Relaxed surfaces of NiTeO4 (P21/c)

Miller indices refer to the conventional cell with roughly a = 5.5 Å, b = 4.7 Å, c = 5.6 Å, beta = 113.3°. A slab's termination, or an adsorbate's site, needn't be the most stable one. Unless it was free, the lattice is the bulk crystal's, which may come from another functional.

A (10-1) slab with CH3 added as an adsorbate (1 C, 3 H, 16 Ni, 64 O and 16 Te atoms, net moment 1 μB), relaxed in r2SCAN+U with the first 32 atoms held:
100
Lattice="9.3241 0 0 0 12.2166 0 0 0 22.9606" pbc="T T F"
O 3.746 1.578 5.834
O 8.408 1.578 5.834
O 4.013 4.418 5.75
O 8.676 4.418 5.75
O 3.745 7.687 5.834
O 8.408 7.686 5.834
O 4.015 10.527 5.75
O 8.675 10.526 5.75
Te 4.529 2.966 6.762
Te 9.191 2.965 6.762
Ni 4.574 6.088 6.765
Ni 9.236 6.087 6.765
Te 4.529 9.074 6.762
Te 9.191 9.074 6.762
Ni 4.575 12.196 6.765
Ni 9.237 12.195 6.765
O 0.983 1.631 7.51
O 5.645 1.631 7.51
O 0.982 7.739 7.511
O 5.645 7.739 7.509
O 1.03 4.498 7.561
O 5.692 4.497 7.561
O 1.03 10.606 7.561
O 5.692 10.606 7.561
O 3.169 5.991 8.218
O 7.831 5.991 8.218
O 3.169 12.1 8.218
O 7.831 12.099 8.218
O 3.346 3.124 8.279
O 8.008 3.124 8.279
O 3.346 9.233 8.279
O 8.008 9.232 8.278
Ni 2.297 1.531 9.072
Ni 6.965 1.534 9.076
Te 2.253 4.594 9.063
Te 6.918 4.588 9.067
Ni 2.292 7.643 9.062
Ni 6.954 7.643 9.056
Te 2.256 10.701 9.066
Te 6.926 10.706 9.076
O 1.431 3.166 9.938
O 6.083 3.164 9.941
O 1.236 6.059 9.889
O 5.907 6.059 9.893
O 1.421 9.272 9.928
O 6.093 9.271 9.933
O 1.262 12.166 9.914
O 5.906 12.176 9.894
O 3.745 1.433 10.543
O 8.449 1.456 10.55
O 3.756 7.559 10.521
O 8.404 7.556 10.517
O 3.593 10.744 10.541
O 3.571 4.672 10.558
O 8.233 4.65 10.568
O 8.242 10.794 10.57
Te 9.283 0.039 11.432
Ni 0.002 3.065 11.43
Ni 4.575 3.088 11.406
Te 4.587 6.129 11.379
Te 9.231 6.126 11.377
Ni 4.629 9.181 11.393
Ni 9.268 9.191 11.376
Te 4.582 12.208 11.385
O 5.612 1.491 12.226
O 0.818 4.744 12.244
O 5.479 4.728 12.243
O 0.995 7.591 12.177
O 5.665 7.593 12.189
O 0.814 10.8 12.241
O 5.527 10.822 12.223
O 1.045 1.472 12.276
O 7.994 0.113 12.897
O 3.165 3.074 12.876
O 3.352 6.234 12.883
O 8.003 6.22 12.886
O 7.965 9.082 12.948
O 3.337 12.21 12.856
O 7.97 2.973 12.959
O 3.297 9.08 12.956
Ni 2.234 4.682 13.647
Te 6.847 1.633 13.694
Ni 6.885 4.627 13.677
Te 2.183 7.743 13.686
Te 6.855 7.748 13.699
Ni 2.172 10.687 13.696
Ni 6.899 10.735 13.696
Te 2.345 1.546 13.807
O 6.078 3.028 14.635
O 1.326 3.133 14.631
O 1.378 9.097 14.639
O 6.076 9.132 14.638
O 1.482 0.096 14.666
O 6.343 0.19 14.729
O 1.687 6.288 14.71
O 6.349 6.293 14.717
H 8.834 3.502 15.543
C 0.484 3.07 15.784
H 0.35 2.032 16.095
H 0.94 3.63 16.6

A (10-1) slab with CH3 added as an adsorbate (1 C, 3 H, 16 Ni, 64 O and 16 Te atoms, net moment 1 μB), relaxed in r2SCAN+U with the first 32 atoms held:
100
Lattice="9.3241 0 0 0 12.2166 0 0 0 22.9606" pbc="T T F"
O 3.746 1.578 5.834
O 8.408 1.578 5.834
O 4.013 4.418 5.75
O 8.676 4.418 5.75
O 3.745 7.687 5.834
O 8.408 7.686 5.834
O 4.015 10.527 5.75
O 8.675 10.526 5.75
Te 4.529 2.966 6.762
Te 9.191 2.965 6.762
Ni 4.574 6.088 6.765
Ni 9.236 6.087 6.765
Te 4.529 9.074 6.762
Te 9.191 9.074 6.762
Ni 4.575 12.196 6.765
Ni 9.237 12.195 6.765
O 0.983 1.631 7.51
O 5.645 1.631 7.51
O 0.982 7.739 7.511
O 5.645 7.739 7.509
O 1.03 4.498 7.561
O 5.692 4.497 7.561
O 1.03 10.606 7.561
O 5.692 10.606 7.561
O 3.169 5.991 8.218
O 7.831 5.991 8.218
O 3.169 12.1 8.218
O 7.831 12.099 8.218
O 3.346 3.124 8.279
O 8.008 3.124 8.279
O 3.346 9.233 8.279
O 8.008 9.232 8.278
Ni 2.297 1.531 9.072
Ni 6.965 1.534 9.076
Te 2.253 4.593 9.063
Te 6.918 4.588 9.067
Ni 2.293 7.643 9.061
Ni 6.954 7.644 9.056
Te 2.255 10.701 9.066
Te 6.926 10.706 9.076
O 1.431 3.166 9.937
O 6.082 3.164 9.94
O 1.235 6.059 9.887
O 5.907 6.059 9.892
O 1.421 9.271 9.928
O 6.093 9.272 9.933
O 1.26 12.166 9.912
O 5.906 12.175 9.894
O 3.746 1.432 10.543
O 8.448 1.456 10.55
O 3.756 7.559 10.521
O 8.404 7.556 10.517
O 3.59 10.746 10.544
O 3.571 4.672 10.558
O 8.233 4.65 10.568
O 8.242 10.793 10.57
Te 9.283 0.038 11.432
Ni 0.002 3.064 11.429
Ni 4.575 3.088 11.405
Te 4.588 6.129 11.379
Te 9.232 6.125 11.375
Ni 4.628 9.181 11.392
Ni 9.269 9.191 11.374
Te 4.583 12.208 11.386
O 5.615 1.491 12.224
O 0.818 4.743 12.243
O 5.479 4.727 12.243
O 0.997 7.591 12.175
O 5.667 7.592 12.188
O 0.816 10.8 12.239
O 5.526 10.822 12.223
O 1.047 1.472 12.272
O 3.341 -0.001 12.86
O 7.995 0.113 12.896
O 3.167 3.069 12.876
O 3.354 6.234 12.883
O 8.005 6.219 12.886
O 7.967 9.081 12.946
O 7.972 2.972 12.963
O 3.298 9.079 12.957
Ni 2.236 4.682 13.643
Te 6.846 1.634 13.695
Ni 6.884 4.628 13.678
Te 2.182 7.742 13.685
Te 6.857 7.748 13.697
Ni 2.172 10.687 13.694
Ni 6.901 10.734 13.695
Te 2.34 1.547 13.805
O 6.076 3.028 14.636
O 1.308 3.134 14.609
O 1.377 9.097 14.636
O 6.079 9.132 14.636
O 1.473 0.095 14.657
O 6.342 0.19 14.728
O 1.685 6.286 14.707
O 6.35 6.294 14.716
H 8.905 3.629 15.613
C 0.503 3.074 15.789
H 0.264 2.035 16.024
H 1.036 3.522 16.628

A (10-1) slab (16 Ni, 64 O and 16 Te atoms), relaxed in r2SCAN+U with the first 32 atoms held:
96
Lattice="9.3241 0 0 0 12.2166 0 0 0 22.9606" pbc="T T F"
O 3.746 1.578 5.834
O 8.408 1.578 5.834
O 4.013 4.418 5.75
O 8.676 4.418 5.75
O 3.745 7.687 5.834
O 8.408 7.686 5.834
O 4.015 10.527 5.75
O 8.675 10.526 5.75
Te 4.529 2.966 6.762
Te 9.191 2.965 6.762
Ni 4.574 6.088 6.765
Ni 9.236 6.087 6.765
Te 4.529 9.074 6.762
Te 9.191 9.074 6.762
Ni 4.575 12.196 6.765
Ni 9.237 12.195 6.765
O 0.983 1.631 7.51
O 5.645 1.631 7.51
O 0.982 7.739 7.511
O 5.645 7.739 7.509
O 1.03 4.498 7.561
O 5.692 4.497 7.561
O 1.03 10.606 7.561
O 5.692 10.606 7.561
O 3.169 5.991 8.218
O 7.831 5.991 8.218
O 3.169 12.1 8.218
O 7.831 12.099 8.218
O 3.346 3.124 8.279
O 8.008 3.124 8.279
O 3.346 9.233 8.279
O 8.008 9.232 8.278
Ni 2.295 1.533 9.066
Ni 6.957 1.533 9.066
Te 2.256 4.594 9.067
Te 6.918 4.594 9.067
Ni 2.295 7.641 9.066
Ni 6.957 7.641 9.066
Te 2.256 10.702 9.067
Te 6.918 10.702 9.067
O 1.425 3.165 9.932
O 6.087 3.165 9.932
O 1.24 6.058 9.891
O 5.902 6.058 9.891
O 1.425 9.273 9.932
O 6.087 9.273 9.932
O 1.24 12.166 9.891
O 5.902 12.166 9.891
O 3.756 1.445 10.529
O 8.417 1.445 10.529
O 3.756 7.553 10.529
O 8.418 7.553 10.529
O 3.571 4.661 10.57
O 8.233 4.661 10.57
O 3.571 10.769 10.57
O 8.233 10.769 10.57
Te 4.587 0.016 11.393
Te 9.249 0.016 11.394
Ni 4.626 3.077 11.394
Ni 9.288 3.077 11.394
Te 4.587 6.125 11.393
Te 9.249 6.125 11.394
Ni 4.626 9.185 11.394
Ni 9.288 9.186 11.394
O 1.014 1.486 12.182
O 5.677 1.486 12.182
O 0.838 4.727 12.242
O 5.5 4.727 12.242
O 1.015 7.594 12.182
O 5.677 7.595 12.182
O 0.838 10.835 12.242
O 5.5 10.836 12.243
O 3.361 0.113 12.9
O 8.023 0.113 12.9
O 3.361 6.221 12.9
O 8.023 6.221 12.9
O 3.313 2.979 12.95
O 7.975 2.979 12.95
O 3.313 9.087 12.95
O 7.976 9.087 12.95
Te 2.198 1.644 13.699
Te 6.86 1.645 13.699
Ni 2.243 4.631 13.696
Ni 6.905 4.631 13.696
Te 2.198 7.752 13.699
Te 6.86 7.753 13.699
Ni 2.243 10.739 13.696
Ni 6.905 10.74 13.696
O 1.414 3.032 14.625
O 6.076 3.033 14.626
O 1.414 9.14 14.626
O 6.076 9.141 14.626
O 1.682 0.191 14.71
O 6.344 0.192 14.71
O 1.682 6.3 14.711
O 6.344 6.3 14.711
